Relaxed crystal structures

K2NaRhCl6 (P-3m1), relaxed in HSEsol:
{"group": "P-3m1", "cell": {"a": 6.871, "c": 6.678}, "sites": [["K", "2d", "1/3", "2/3", 0.3453], ["Na", "1a", 0, 0, 0], ["Rh", "1b", 0, 0, 0.5], ["Cl", "6i", 0.1588, 0.8412, 0.7031]]}

K2AgRhCl6 (P21/c), relaxed in HSEsol:
{"group": "P2_1/n", "cell": {"a": 6.868, "b": 6.964, "c": 9.877, "beta": 90.11}, "sites": [["Rh", "2a", 0, 0, 0], ["Ag", "2d", 0, 0, 0.5], ["K", "4e", 0.5151, 0.9432, 0.2508], ["Cl", "4e", 0.0651, 0.0001, 0.2319], ["Cl", "4e", 0.7235, 0.1884, 0.0349], ["Cl", "4e", 0.1858, 0.2776, 0.9707]]}

K2CuRhCl6 (P4/mnc), relaxed in HSEsol:
{"group": "P4/mnc", "cell": {"a": 6.52, "c": 10.4}, "sites": [["K", "4d", 0, 0.5, 0.25], ["Cu", "2a", 0, 0, 0], ["Rh", "2b", 0, 0, 0.5], ["Cl", "4e", 0, 0, 0.2752], ["Cl", "8h", 0.1962, 0.3085, 0]]}

K2CuRhCl6 (Fm-3m), no spin, relaxed in HSEsol:
{"group": "Fm-3m", "cell": {"a": 9.594}, "sites": [["K", "8c", 0.25, 0.25, 0.25], ["Cu", "4a", 0, 0, 0], ["Rh", "4b", 0.5, 0.5, 0.5], ["Cl", "24e", 0.2567, 0, 0]]}

K2CuAuCl6 (P-1), relaxed in HSEsol:
{"group": "P-1", "cell": {"a": 6.688, "b": 6.755, "c": 7.692, "alpha": 114.2, "beta": 114.81, "gamma": 60.2}, "sites": [["Cu", "1a", 0, 0, 0], ["Au", "1h", 0.5, 0.5, 0.5], ["K", "2i", 0.2334, 0.2233, 0.7394], ["Cl", "2i", 0.2114, 0.2026, 0.1234], ["Cl", "2i", 0.787, 0.3147, 0.3335], ["Cl", "2i", 0.3052, 0.7902, 0.3355]]}

K2CuAuCl6 (P21/c), relaxed in HSEsol:
{"group": "P2_1/n", "cell": {"a": 6.583, "b": 8.078, "c": 9.877, "beta": 90.7}, "sites": [["Au", "2a", 0, 0, 0], ["Cu", "2d", 0, 0, 0.5], ["K", "4e", 0.5412, 0.8909, 0.2575], ["Cl", "4e", 0.0615, -0.0112, 0.2319], ["Cl", "4e", 0.7126, 0.1531, 0.036], ["Cl", "4e", 0.2323, 0.355, 0.968]]}

K2AgPdCl6 (P4/mnc), relaxed in HSEsol:
{"group": "P4/mnc", "cell": {"a": 6.897, "c": 10.239}, "sites": [["K", "4d", 0, 0.5, 0.25], ["Ag", "2a", 0, 0, 0], ["Pd", "2b", 0, 0, 0.5], ["Cl", "4e", 0, 0, 0.2496], ["Cl", "8h", 0.2147, 0.3225, 0]]}

K2AgPtCl6 (P21/c), relaxed in HSEsol:
{"group": "P2_1/c", "cell": {"a": 6.768, "b": 7.274, "c": 12.083, "beta": 123.69}, "sites": [["K", "4e", 0.2268, 0.0743, 0.7538], ["Ag", "2a", 0, 0, 0], ["Pt", "2d", 0.5, 0, 0.5], ["Cl", "4e", 0.1842, 0.1755, 0.4656], ["Cl", "4e", 0.2677, 0.6997, 0.4695], ["Cl", "4e", 0.3385, 0.5021, 0.7732]]}

K2CuAuCl6 (P21/c), relaxed in HSEsol:
{"group": "P2_1/n", "cell": {"a": 7.902, "b": 6.683, "c": 10.221, "beta": 101.49}, "sites": [["Au", "2a", 0, 0, 0], ["Cu", "2d", 0, 0, 0.5], ["K", "4e", 0.4937, 0.9721, 0.2333], ["Cl", "4e", 0.0843, -0.0016, 0.2274], ["Cl", "4e", 0.6654, 0.2503, 0.0501], ["Cl", "4e", 0.171, 0.2741, 0.9894]]}

K2CuAuCl6 (I4/m), relaxed in HSEsol:
{"group": "I4/m", "cell": {"a": 6.927, "c": 10.606}, "sites": [["K", "4d", 0, 0.5, 0.25], ["Cu", "2a", 0, 0, 0], ["Au", "2b", 0, 0, 0.5], ["Cl", "4e", 0, 0, 0.205], ["Cl", "8h", 0.2217, 0.3173, 0]]}

K2CuAuCl6 (C2/m), relaxed in HSEsol:
{"group": "C2/m", "cell": {"a": 11.143, "b": 6.588, "c": 7.482, "beta": 95.22}, "sites": [["Cu", "2a", 0, 0, 0], ["Au", "2c", 0, 0, 0.5], ["K", "4i", 0.3368, 0, 0.2466], ["Cl", "4i", 0.1681, 0, 0.8887], ["Cl", "8j", 0.8969, 0.2455, 0.636]]}
